Relaxed structures from a DFT study of the reaction Si-CH3 + H2O → Si-OH + CH4 of one molecule with one Si-CH3 bond in porous organosilicate glass (SiCOH) with two methyl groups to three Si (modelled as Si27C18O45H54)

They can include metastable forms, forms that only their symmetry keeps from distorting, and reference structures, such as a clean host or a free molecule. Many lattices were held, and may come from another functional. Learned potentials proposed many of the starting structures, and made any amorphous part.

A cell of the film after the gas was taken out (18 C, 54 H, 45 O and 27 Si atoms), relaxed in r2SCAN+rVV10:
144
Lattice="13.2797 -0.2623 0.3669 -0.2554 13.3476 0.0317 0.3638 0.0324 12.6453" pbc="T T T"
Si 6.673 3.308 0.256
O 10.157 1.587 0.375
O 3.39 0.505 0.489
O 8.266 3.413 0.493
O 4.206 6.538 0.564
O 5.027 9.022 0.59
Si 3.717 8.072 0.665
O 6.717 11.008 0.659
Si 12.005 4.69 0.941
Si 7.449 12.385 1.041
Si 12.097 12.358 0.993
O 11.672 8.363 1.123
Si 9.55 2.791 1.256
H 1.364 2.53 1.374
O 6.603 0.108 1.52
O 10.669 3.922 1.454
O 5.976 2.657 1.564
H 12.533 1.333 1.678
H 0.636 6.011 1.683
O 12.034 10.914 1.716
H 2.905 3.297 1.761
Si 3.06 0.883 2.032
O 0.564 9.354 2.018
C 2.209 2.508 2.067
O 2.939 8.256 2.057
C 12.375 0.375 2.185
Si 12.272 9.402 2.203
O 8.531 12.113 2.21
Si 5.984 1.294 2.432
C 13.002 5.242 2.383
H 0.018 4.655 2.639
H 11.41 0.43 2.7
O 9.123 2.223 2.701
O 1.947 13.051 2.771
H 13.165 0.227 2.924
O 4.475 0.946 2.857
Si 1.871 9.097 2.945
H 12.428 5.942 3
H 1.843 2.748 3.071
O 2.552 10.528 3.318
O 11.511 9.165 3.611
O 6.852 1.476 3.783
Si 8.583 12.003 3.838
Si 2.062 11.939 3.957
Si 8.456 1.645 4.062
H 6.911 10.227 4.118
H 6.156 11.82 4.123
H 1.033 7.174 4.222
O 9.873 11.131 4.243
O 9.061 0.168 4.383
C 1.448 8.156 4.467
C 7.025 11.255 4.476
O 0.556 11.734 4.531
H 11.679 0.015 4.829
H 8.874 8.195 4.841
Si 10.684 9.85 4.829
H 4.247 12.464 4.953
H 2.337 8.004 5.088
H 0.706 8.702 5.06
H 8.329 3.766 5.266
C 3.211 12.454 5.298
C 8.757 2.779 5.467
H 3.233 0.113 5.626
H 9.831 2.903 5.639
C 9.565 8.605 5.584
H 6.995 11.245 5.57
C 12.107 -0.066 5.829
H 12.786 0.782 5.98
H 10.144 7.773 5.998
O 11.714 10.41 5.96
Si 12.731 11.677 6.07
H 3.132 11.763 6.144
H 8.308 2.391 6.386
H 8.977 9.042 6.397
H 11.292 0.025 6.551
O 0.194 11.875 7.154
H 1.864 1.342 7.345
H 11.747 2.871 7.828
H 10.256 1.924 7.9
H 3.04 3.877 7.987
H 2.969 0.176 8.101
C 2.011 0.691 8.214
H 6.256 0.813 8.242
Si 0.354 12.86 8.439
C 11.001 2.446 8.507
H 4.482 4.782 8.455
H 7.07 2.353 8.573
H 0.375 4.72 8.592
C 3.464 4.523 8.763
H 2.878 5.445 8.789
O 12.491 0.066 8.932
H 1.199 8.993 8.862
C 6.811 1.378 8.998
H 10.493 3.269 9.019
H 2.081 1.319 9.107
H 2.439 7.75 9.122
H 2.879 9.464 9.134
H 7.745 0.848 9.216
C 2.104 8.746 9.428
Si 11.744 1.272 9.711
O 0.573 11.927 9.75
H 0.597 5.865 9.932
H 6.304 5.962 9.877
C 13.344 4.7 9.98
H 12.277 4.944 9.962
H 5.053 7.197 10.128
H 11.428 7.673 10.11
H 5.337 9.816 10.186
O 4.425 2.345 10.273
H 6.39 11.24 10.296
Si 3.468 3.65 10.39
Si 5.84 1.592 10.542
O 10.534 0.63 10.596
C 5.841 6.62 10.622
H 7.054 9.626 10.582
O 12.826 1.986 10.698
C 6.176 10.26 10.733
O 1.968 3.169 10.789
Si 0.389 3.566 10.779
H 11.549 9.276 10.855
H 6.61 7.318 10.965
C 11.278 8.231 11.039
O 2.782 12.48 11.046
O 5.476 0.135 11.172
Si 1.788 8.831 11.242
Si 1.287 11.873 11.197
H 10.213 8.201 11.288
O 6.74 2.442 11.594
O 4.039 4.602 11.576
O 0.602 7.81 11.675
O 1.328 10.33 11.67
Si 5.202 5.636 12.045
O 3.142 8.439 12.035
Si 4 12.839 12.05
Si 10.335 0.268 12.155
O 0.5 12.722 12.315
Si 12.288 7.54 12.411
O 8.585 13.021 12.396
Si 5.784 10.455 12.522
O 13.233 3.7 12.658
O 6.444 4.818 12.697
O 11.886 5.989 12.683
O 4.528 11.475 12.735
O 11.166 12.522 12.654

A cell of the film with the gas or its products, at a minimum along the reaction's path (18 C, 56 H, 46 O and 27 Si atoms), relaxed in r2SCAN+rVV10:
147
Lattice="12.8993 0.5674 -0.1927 0.5635 13.8189 0.6323 -0.2116 0.6282 13.1266" pbc="T T T"
H 8.196 2.736 0.05
Si 7.608 0.375 0.22
O 0.861 2.959 0.447
H 3.846 0.43 0.591
O 10.176 6.714 0.575
C 7.632 2.128 0.765
O 1.105 12.316 0.774
H 6.628 2.549 0.866
O 7.056 10.72 1.048
O 9.641 13.517 1.061
O 1.971 6.152 1.236
O 0.826 0.645 1.677
H 8.133 2.213 1.735
O 11.004 11.358 1.694
O 7.086 13.313 1.689
Si 0.532 2.217 1.837
H 4.348 11.821 1.897
O 11.881 3.069 2.049
O 12.416 6.681 1.975
Si 10.791 6.638 2.081
Si 10.664 12.89 2.14
Si 6.77 11.801 2.226
Si 0.745 12.969 2.225
O 12.031 13.739 2.152
H 0.942 8.866 2.336
Si 1.063 6.447 2.553
O 10.387 5.182 2.712
H 10.491 8.969 2.8
C 5.017 11.691 2.754
O 1.479 2.821 3.013
H 9.032 8.016 3.094
C 10.126 7.991 3.128
C 1.251 8.177 3.129
H 4.809 10.713 3.2
Si 11.204 3.911 3.27
H 2.288 8.399 3.398
H 2.411 11.577 3.368
O 7.789 11.466 3.454
H 4.784 12.46 3.498
H 0.773 10.965 3.605
C 1.377 11.877 3.555
O 10.014 12.898 3.616
H 7.381 2.922 3.746
O 1.54 5.402 3.711
H 0.626 8.367 4.008
H 5.757 2.287 4.067
O 10.201 2.963 4.099
Si 1.14 3.912 4.179
O 12.426 4.399 4.243
H 10.427 7.847 4.171
C 6.722 2.53 4.524
Si 8.744 12.305 4.471
H 1.332 12.362 4.533
H 12.64 1.191 4.58
H 11.93 13.837 4.822
H 2.488 0.604 5.016
O 7.874 13.559 5.033
H 6.554 3.333 5.25
Si 7.452 1.054 5.348
Si 10.449 1.945 5.363
H 9.92 10.381 5.428
O 1.931 3.563 5.528
C 12.3 14.518 5.592
O 9.03 1.251 5.692
H 3.997 1.158 5.766
C 9.369 11.238 5.826
C 2.946 0.92 5.96
H 8.548 10.864 6.444
H 10.044 11.809 6.472
H 12.6 13.933 6.468
Si 2.074 2.381 6.647
O 10.868 2.842 6.651
H 12.428 5.506 6.748
O 6.697 0.762 6.757
O 0.57 1.957 7.138
H 3.469 13.894 7.287
Si 12.134 3.229 7.583
C 12.318 5.051 7.737
O 2.834 3.043 7.916
H 8.049 3.371 7.918
H 11.437 5.491 8.215
Si 6.646 1.374 8.26
O 5.245 2.167 8.441
H 0.293 4.742 8.535
H 11.79 12.495 8.481
O 1.409 12.933 8.527
H 1.267 13.892 8.48
H 9.01 2.036 8.555
C 8.035 2.528 8.617
O 11.876 2.512 9.025
Si 3.858 2.662 9.115
H 10.182 12.344 9.247
C 11.195 12.744 9.364
H 11.129 13.836 9.418
H 1.344 12.708 9.466
H 7.917 2.928 9.63
H 4.498 4.981 9.558
O 7.242 13.923 9.911
O 3.214 1.432 9.972
C 4.137 4.146 10.166
H 9.523 5.905 10.228
Si 12.07 2.711 10.62
H 3.212 4.461 10.66
O 12.257 10.466 10.763
H 4.887 3.948 10.941
H 8.466 7.138 10.929
Si 11.98 12.077 10.876
O -0.019 3.549 11.031
H 3.612 7.415 11.131
H 9.797 3.485 11.152
C 9.143 6.314 11.169
H 7.374 9.167 11.153
H 9.943 1.727 11.324
O 0.111 0.971 11.405
O 0.518 12.237 11.365
Si 6.953 13.557 11.449
C 10.454 2.682 11.496
O 11.302 8.123 11.528
H 8.558 5.536 11.67
O 5.367 13.46 11.748
O 7.034 0.903 11.76
O 7.626 12.129 11.763
Si 12.292 9.337 11.927
H 5.828 9.567 11.907
Si 4.02 14.35 11.938
O 1.228 5.636 12.026
C 6.891 9.403 12.106
O 2.804 13.276 12.085
Si 10.519 6.882 12.243
C 3.555 7.266 12.213
O 11.02 12.299 12.189
Si 0.136 4.49 12.334
O 0.894 8.242 12.34
Si 1.216 13.311 12.358
O 11.594 5.687 12.502
H 4.197 6.42 12.476
H 10.589 2.79 12.579
H 4.438 2.274 12.722
H 3.953 8.16 12.703
C 3.559 1.624 12.785
H 2.674 2.266 12.843
Si 1.831 6.973 12.751
H 6.993 8.538 12.768
Si 7.644 10.905 12.835
O 9.202 10.624 13.205
O 11.76 10.04 13.308
Si 10.673 11.25 13.385

A cell of the film with the gas or its products, at a minimum along the reaction's path (18 C, 56 H, 46 O and 27 Si atoms), relaxed in r2SCAN+rVV10:
147
Lattice="12.8993 0.5674 -0.1927 0.5635 13.8189 0.6323 -0.2116 0.6282 13.1266" pbc="T T T"
H 8.063 2.669 0.325
O 11.964 9.405 0.27
Si 10.845 10.588 0.313
O 0.829 2.907 0.52
H 3.744 0.39 0.645
O 10.125 6.699 0.718
O 0.97 12.377 0.776
C 7.433 2.03 0.951
H 6.422 2.448 0.975
Si 8.031 14.119 0.974
O 7.088 10.592 1.158
O 9.51 13.473 1.207
O 1.836 6.07 1.36
O 10.919 11.326 1.749
O 6.937 13.187 1.743
O 0.725 0.622 1.77
Si 0.466 2.199 1.918
H 4.291 11.607 1.898
H 7.834 2.066 1.969
O 11.817 3.082 2.111
Si 10.695 6.62 2.241
O 12.32 6.698 2.193
Si 10.571 12.839 2.244
O 11.93 13.705 2.243
Si 6.695 11.671 2.306
Si 0.643 12.954 2.26
H 0.95 8.821 2.469
Si 0.988 6.404 2.708
H 4.739 0.803 2.784
C 4.939 11.413 2.76
O 10.304 5.151 2.856
H 10.297 8.942 2.924
O 1.406 2.806 3.092
H 4.783 10.375 3.07
H 3.063 0.353 3.222
H 8.874 7.937 3.221
C 9.967 7.956 3.266
C 1.262 8.13 3.259
H 2.31 11.461 3.275
Si 11.135 3.868 3.365
H 2.315 8.318 3.49
C 1.316 11.826 3.542
C 3.99 0.806 3.579
O 7.688 11.436 3.576
H 4.634 12.067 3.58
H 0.663 10.956 3.664
O 9.961 12.798 3.736
H 3.767 1.827 3.885
H 7.433 2.971 3.933
O 1.467 5.352 3.864
O 10.153 2.868 4.156
H 0.676 8.354 4.157
Si 1.067 3.849 4.295
H 10.263 7.84 4.314
O 12.353 4.329 4.359
H 5.798 2.558 4.494
H 1.388 12.335 4.508
Si 8.642 12.296 4.575
H 12.718 1.257 4.807
C 6.847 2.628 4.789
H 12.074 13.841 5.014
O 7.804 13.609 5.054
H 4.932 14.067 5.069
Si 7.465 1.03 5.455
Si 10.423 1.908 5.461
O 1.867 3.447 5.625
H 6.924 3.4 5.564
H 9.708 10.371 5.654
O 9.066 1.09 5.76
C 12.375 14.562 5.78
C 9.187 11.27 5.996
O 2.441 1.026 6.399
H 8.333 10.962 6.607
H 9.869 11.843 6.633
O 10.7 2.884 6.724
H 12.642 14.013 6.689
O 6.725 0.679 6.859
Si 1.872 2.459 6.91
H 12.03 5.67 6.916
O 0.373 2.28 7.468
H 3.188 14.16 7.683
Si 11.827 3.394 7.767
C 11.805 5.228 7.892
O 2.796 3.114 8.059
H 8.035 3.314 8.07
H 10.821 5.593 8.204
Si 6.603 1.321 8.346
O 5.195 2.122 8.44
H 11.72 12.339 8.518
H 12.546 5.583 8.614
H 8.955 1.965 8.733
C 7.984 2.465 8.76
Si 3.86 2.647 9.195
O 11.487 2.663 9.183
H 10.129 12.295 9.303
C 11.157 12.657 9.4
H 11.133 13.753 9.408
H 4.59 4.924 9.705
H 7.835 2.859 9.772
O 3.209 1.393 10.013
O 7.144 13.885 10.016
C 4.234 4.073 10.295
H 9.512 5.782 10.416
Si 11.908 2.728 10.744
H 3.342 4.392 10.845
O 12.214 10.404 10.837
O 12.759 4.115 10.939
Si 11.937 12.018 10.93
H 5.014 3.822 11.022
H 8.456 7.067 11.022
H 7.322 9.132 11.18
O 0.012 0.948 11.303
C 9.115 6.249 11.324
H 3.63 7.36 11.351
O 0.461 12.178 11.413
H 9.898 1.679 11.64
H 9.703 3.437 11.55
Si 6.871 13.512 11.555
O 11.25 8.09 11.657
C 10.406 2.637 11.801
H 8.509 5.508 11.853
O 7.557 12.09 11.869
O 5.285 13.401 11.853
Si 12.259 9.299 12.023
H 5.788 9.513 11.97
Si 3.953 14.325 12.003
O 1.196 5.593 12.114
C 6.855 9.347 12.146
O 2.715 13.281 12.13
O 10.966 12.26 12.234
Si 0.086 4.467 12.439
Si 10.478 6.857 12.394
C 3.52 7.21 12.428
O 0.859 8.194 12.438
Si 1.119 13.312 12.352
O 7.507 14.681 12.5
O 11.576 5.69 12.68
H 4.147 6.363 12.721
C 3.475 1.599 12.847
H 4.355 2.249 12.81
H 6.969 8.469 12.788
H 2.589 2.24 12.903
H 10.637 2.71 12.87
Si 1.771 6.918 12.883
H 3.898 8.103 12.936
Si 7.621 10.832 12.899
O 9.188 10.545 13.217

A cell of the film after the reaction, with the volatile product taken out (17 C, 52 H, 46 O and 27 Si atoms), relaxed in r2SCAN+rVV10:
142
Lattice="12.8993 0.5674 -0.1927 0.5635 13.8189 0.6323 -0.2116 0.6282 13.1266" pbc="T T T"
H 8.121 2.741 0.143
Si 7.562 0.376 0.318
O 11.865 9.355 0.3
Si 10.793 10.581 0.346
O 0.782 2.889 0.596
O 10.127 6.651 0.724
H 3.841 0.437 0.783
C 7.591 2.125 0.876
H 6.587 2.537 1.017
O 1.061 12.246 0.963
O 6.949 10.719 1.107
O 9.593 13.513 1.151
O 1.925 6.046 1.382
H 8.13 2.211 1.825
O 10.908 11.325 1.778
O 7.036 13.306 1.774
O 0.761 0.586 1.851
H 4.247 11.833 1.923
Si 0.468 2.16 1.997
O 12.372 6.631 2.117
O 11.82 3.013 2.22
Si 10.746 6.59 2.228
Si 10.585 12.854 2.24
Si 6.67 11.797 2.288
O 11.962 13.682 2.304
H 0.921 8.803 2.444
Si 0.68 12.911 2.399
Si 1.022 6.381 2.694
C 4.907 11.718 2.79
O 10.346 5.141 2.878
H 10.458 8.928 2.914
O 1.425 2.784 3.153
H 8.991 7.988 3.22
C 1.231 8.119 3.24
C 10.084 7.958 3.258
H 4.69 10.748 3.25
Si 11.152 3.864 3.439
H 2.272 8.334 3.498
O 7.663 11.428 3.529
H 2.309 11.48 3.536
H 4.667 12.5 3.517
H 7.147 2.799 3.739
C 1.296 11.828 3.746
O 9.897 12.852 3.701
H 0.654 10.946 3.84
O 1.483 5.354 3.875
H 0.617 8.326 4.123
H 5.543 2.256 4.268
O 10.133 2.93 4.262
Si 1.093 3.858 4.335
H 10.382 7.827 4.303
O 12.38 4.34 4.412
Si 8.624 12.256 4.547
C 6.563 2.475 4.604
H 1.305 12.348 4.707
H 12.517 1.082 4.795
H 11.791 13.764 4.972
O 7.756 13.508 5.117
H 6.511 3.319 5.301
Si 7.309 1.007 5.427
Si 10.318 1.888 5.514
H 9.8 10.324 5.486
O 1.906 3.506 5.672
O 8.874 1.223 5.797
C 12.148 14.432 5.76
C 9.247 11.177 5.893
O 2.753 1.07 6.394
H 8.426 10.792 6.505
H 9.922 11.74 6.547
H 3.7 1.01 6.57
H 12.391 13.837 6.646
O 6.527 0.712 6.827
O 10.725 2.74 6.833
Si 1.951 2.399 6.864
H 12.2 5.457 6.937
O 0.438 1.956 7.203
Si 12.014 3.15 7.729
H 7.712 3.449 7.926
C 12.136 4.976 7.918
O 2.629 3.106 8.155
Si 6.454 1.36 8.316
O 4.981 2.036 8.442
H 11.258 5.378 8.435
H 8.762 2.189 8.582
C 7.758 2.619 8.64
H 11.92 12.386 8.604
H 0.121 4.681 8.694
O 11.828 2.408 9.167
Si 3.721 2.651 9.27
H 10.28 12.314 9.287
C 11.298 12.681 9.454
H 11.27 13.776 9.487
H 7.62 3.03 9.647
H 4.595 4.912 9.645
O 7.139 13.958 10.011
O 3.08 1.474 10.19
C 4.221 4.104 10.28
H 9.414 5.864 10.376
Si 11.989 2.623 10.762
H 3.367 4.486 10.849
O 12.221 10.379 10.893
H 5.012 3.84 10.991
O 12.81 4.021 10.987
Si 11.988 11.999 11.008
H 8.37 7.083 11.12
H 9.708 3.432 11.205
H 7.289 9.192 11.195
C 9.053 6.257 11.332
H 3.526 7.333 11.258
H 9.832 1.676 11.421
O -0.014 0.87 11.585
C 10.346 2.63 11.589
O 0.514 12.116 11.58
Si 6.878 13.588 11.554
O 11.228 8.049 11.659
H 8.481 5.469 11.832
O 7.549 12.154 11.845
O 6.986 0.925 11.856
H 5.732 9.603 11.925
O 5.298 13.506 11.878
Si 12.216 9.262 12.068
C 6.79 9.426 12.141
Si 3.943 14.37 12.132
O 1.157 5.554 12.162
C 3.475 7.202 12.342
O 10.954 12.234 12.264
O 2.756 13.273 12.297
Si 10.449 6.813 12.386
Si 0.062 4.408 12.473
O 0.807 8.154 12.524
Si 1.162 13.238 12.541
O 11.52 5.612 12.632
H 4.134 6.374 12.618
H 10.448 2.762 12.673
H 3.857 8.112 12.814
H 6.87 8.556 12.799
H 4.377 2.302 12.895
Si 1.758 6.885 12.898
Si 7.55 10.912 12.898
C 3.515 1.633 12.983
H 2.619 2.256 13.072
O 9.1 10.608 13.282

A cell of the film after the reaction, with the volatile product taken out (17 C, 52 H, 46 O and 27 Si atoms), relaxed in r2SCAN+rVV10:
142
Lattice="12.8993 0.5674 -0.1927 0.5635 13.8189 0.6323 -0.2116 0.6282 13.1266" pbc="T T T"
H 8.058 2.58 0.079
O 11.916 9.305 0.409
O 9.359 9.906 0.419
Si 10.84 10.525 0.511
H 4.047 0.557 0.558
O 0.81 2.792 0.587
O 10.098 6.583 0.786
C 7.558 2.012 0.87
H 6.544 2.405 0.989
O 0.98 12.298 1.015
Si 8.124 14.045 1.075
O 6.957 10.623 1.278
O 9.606 13.407 1.307
O 1.852 6.005 1.45
H 8.109 2.192 1.799
O 11.022 11.279 1.933
O 0.782 0.562 1.979
Si 0.478 2.14 2.017
O 7.062 13.203 1.981
H 4.289 11.832 2.146
O 11.831 3.014 2.213
O 12.314 6.611 2.231
Si 10.687 6.533 2.303
Si 10.616 12.789 2.402
H 0.901 8.792 2.485
Si 6.702 11.686 2.479
Si 0.671 12.897 2.493
O 11.96 13.676 2.474
Si 0.969 6.373 2.766
O 10.304 5.073 2.94
H 10.336 8.857 3.013
C 4.946 11.623 2.998
O 1.434 2.806 3.157
H 8.883 7.886 3.27
C 9.976 7.875 3.332
C 1.198 8.113 3.29
H 4.691 10.633 3.388
Si 11.14 3.8 3.462
H 2.24 8.317 3.553
H 2.333 11.439 3.562
H 6.845 2.358 3.665
O 7.71 11.292 3.699
C 1.322 11.782 3.793
H 4.744 12.358 3.784
H 0.683 10.898 3.879
O 9.915 12.753 3.855
O 1.45 5.361 3.959
H 0.58 8.337 4.166
O 10.164 2.81 4.261
H 5.335 1.783 4.392
Si 1.07 3.851 4.364
O 12.364 4.29 4.435
H 10.252 7.732 4.382
H 2.101 0.998 4.499
C 6.349 2.134 4.613
Si 8.694 12.084 4.725
H 1.345 12.283 4.766
H 12.454 0.832 4.999
H 6.262 3.068 5.178
H 11.674 13.583 5.17
O 1.9 0.771 5.416
O 7.836 13.269 5.423
H 9.948 10.123 5.488
Si 7.263 0.869 5.584
Si 10.286 1.83 5.57
O 1.876 3.415 5.688
O 8.8 1.295 5.879
C 12.035 14.275 5.932
C 9.398 10.935 5.971
Si 1.845 1.989 6.495
H 8.61 10.496 6.59
H 10.089 11.468 6.633
O 10.76 2.737 6.831
H 12.252 5.392 6.909
H 12.186 13.722 6.865
O 6.553 0.668 7.029
O 0.477 1.877 7.339
O 3.1 1.92 7.486
Si 12.029 3.116 7.765
C 12.173 4.945 7.904
H 8.078 3.177 8.208
H 11.284 5.363 8.389
Si 6.628 1.218 8.554
H 0.145 4.676 8.686
H 11.776 12.301 8.719
H 9.022 1.797 8.766
O 5.285 2.062 8.914
C 8.066 2.314 8.881
H 3.454 4.623 8.881
Si 3.67 2.176 8.986
O 11.774 2.408 9.21
H 10.164 12.326 9.469
C 3.185 3.842 9.6
C 11.204 12.646 9.586
H 11.232 13.741 9.593
H 2.106 3.894 9.778
H 7.996 2.683 9.91
O 3.089 1.013 9.967
O 7.242 13.713 10.137
H 3.678 4.073 10.55
H 9.528 5.719 10.451
Si 12.026 2.581 10.798
O 12.786 4.02 11.001
O 12.189 10.35 10.986
H 8.435 6.957 11.085
Si 11.934 11.964 11.122
H 9.758 3.288 11.422
C 9.116 6.151 11.369
H 3.576 7.27 11.39
O 0.132 0.87 11.535
H 7.404 8.916 11.529
H 9.948 1.532 11.57
C 10.445 2.496 11.735
O 0.458 12.099 11.664
Si 6.908 13.329 11.661
O 11.227 8.013 11.757
H 8.528 5.379 11.875
O 5.315 13.242 11.924
O 7.557 11.886 11.965
Si 3.971 14.149 12.043
O 1.174 5.513 12.215
Si 12.223 9.224 12.151
H 5.839 9.27 12.266
H 4.427 2.304 12.449
O 10.926 12.172 12.404
O 2.766 13.12 12.419
Si 0.077 4.368 12.51
Si 10.462 6.756 12.461
C 3.49 7.137 12.472
C 6.908 9.168 12.471
O 0.823 8.116 12.557
Si 1.166 13.208 12.596
O 7.544 14.473 12.631
C 3.605 1.626 12.709
O 11.556 5.58 12.733
H 2.692 2.223 12.808
H 10.612 2.597 12.814
H 4.125 6.296 12.766
Si 1.753 6.843 12.967
H 3.875 8.037 12.959
Si 7.592 10.74 13.118
H 7.057 8.341 13.171

A cell of the film after the gas was taken out (18 C, 54 H, 45 O and 27 Si atoms), relaxed in r2SCAN+rVV10:
144
Lattice="12.8993 0.5674 -0.1927 0.5635 13.8189 0.6323 -0.2116 0.6282 13.1266" pbc="T T T"
H 8.198 2.747 0.034
Si 7.636 0.381 0.196
O 0.874 2.945 0.47
H 3.893 0.466 0.625
O 10.216 6.721 0.579
C 7.64 2.131 0.746
H 6.631 2.541 0.845
O 1.132 12.338 0.813
O 7.041 10.717 1.001
O 9.675 13.539 1.039
O 2.027 6.136 1.249
O 0.837 0.652 1.738
H 8.139 2.219 1.716
O 11.025 11.368 1.652
O 7.12 13.306 1.66
H 4.347 11.842 1.839
Si 0.547 2.228 1.872
O 12.465 6.697 1.964
O 11.899 3.089 2.087
Si 10.839 6.667 2.082
Si 10.676 12.889 2.125
Si 6.769 11.797 2.182
O 12.042 13.738 2.185
H 1.004 8.87 2.3
Si 0.759 12.978 2.26
Si 1.11 6.454 2.554
O 10.431 5.225 2.739
C 5.012 11.717 2.7
H 10.571 9.006 2.788
O 1.502 2.845 3.034
C 10.19 8.035 3.12
H 9.097 8.075 3.085
C 1.307 8.192 3.105
H 4.791 10.749 3.159
Si 11.229 3.945 3.302
H 2.345 8.412 3.372
O 7.774 11.435 3.415
H 2.428 11.606 3.427
H 4.787 12.5 3.431
H 0.797 10.958 3.622
C 1.384 11.882 3.592
O 9.996 12.874 3.589
H 7.247 2.847 3.666
O 1.568 5.423 3.732
H 0.683 8.401 3.98
H 5.644 2.201 4.06
O 10.205 3.015 4.122
Si 1.171 3.934 4.206
H 10.488 7.888 4.164
O 12.456 4.421 4.276
Si 8.728 12.268 4.437
C 6.622 2.465 4.477
H 12.603 1.208 4.612
H 1.305 12.362 4.571
H 11.898 13.846 4.849
O 7.848 13.507 5.017
H 2.385 0.552 5.136
H 6.47 3.283 5.189
Si 7.399 1.019 5.311
Si 10.397 1.968 5.369
H 9.93 10.347 5.366
O 1.978 3.578 5.543
O 8.973 1.261 5.629
C 12.257 14.539 5.613
C 9.362 11.187 5.777
H 3.905 1.1 5.865
C 2.847 0.902 6.065
H 8.542 10.785 6.38
H 10.023 11.755 6.44
H 12.537 13.97 6.505
O 6.667 0.733 6.733
Si 2.009 2.414 6.693
O 10.768 2.822 6.696
H 12.207 5.55 6.781
O 0.476 2.071 7.099
H 3.358 13.911 7.433
Si 12.041 3.257 7.603
C 12.125 5.086 7.769
H 8.007 3.37 7.885
O 2.759 3.052 7.981
Si 6.599 1.37 8.226
H 11.222 5.477 8.25
O 5.189 2.157 8.373
H 8.957 2.038 8.543
H 11.956 12.442 8.466
C 7.982 2.531 8.589
H 0.087 4.822 8.564
O 11.842 2.524 9.044
Si 3.841 2.66 9.124
H 10.326 12.384 9.168
C 11.349 12.739 9.326
H 11.33 13.834 9.363
H 4.515 4.975 9.549
H 7.853 2.937 9.599
O 7.193 13.936 9.896
O 3.24 1.428 10.005
C 4.18 4.137 10.168
H 9.52 5.884 10.249
Si 12.075 2.696 10.634
H 3.278 4.452 10.704
O 12.295 10.431 10.746
H 4.963 3.932 10.906
Si 12.047 12.048 10.872
H 8.474 7.123 10.959
O 0.01 3.52 11.051
H 3.623 7.391 11.117
H 7.399 9.174 11.107
H 9.815 3.489 11.182
C 9.153 6.299 11.194
O 0.103 0.931 11.387
H 9.951 1.731 11.359
O 0.571 12.166 11.447
Si 6.961 13.565 11.441
C 10.468 2.683 11.529
O 11.328 8.097 11.515
O 7.071 0.909 11.734
H 8.573 5.524 11.705
O 7.645 12.136 11.731
H 5.844 9.575 11.842
O 5.388 13.465 11.796
Si 12.312 9.314 11.921
O 1.256 5.613 12.048
Si 4.043 14.361 11.981
C 6.904 9.408 12.054
O 11.016 12.27 12.133
O 2.834 13.286 12.143
Si 10.543 6.867 12.248
C 3.576 7.258 12.201
Si 0.158 4.469 12.349
O 0.909 8.217 12.366
Si 1.241 13.294 12.385
O 11.614 5.669 12.507
H 4.229 6.423 12.471
H 10.605 2.795 12.611
H 4.456 2.314 12.736
H 3.968 8.162 12.674
H 6.995 8.542 12.716
C 3.588 1.651 12.815
Si 1.86 6.953 12.761
Si 7.65 10.907 12.798
H 2.694 2.281 12.879
O 9.201 10.625 13.193
O 11.762 10.031 13.287
Si 10.677 11.245 13.351
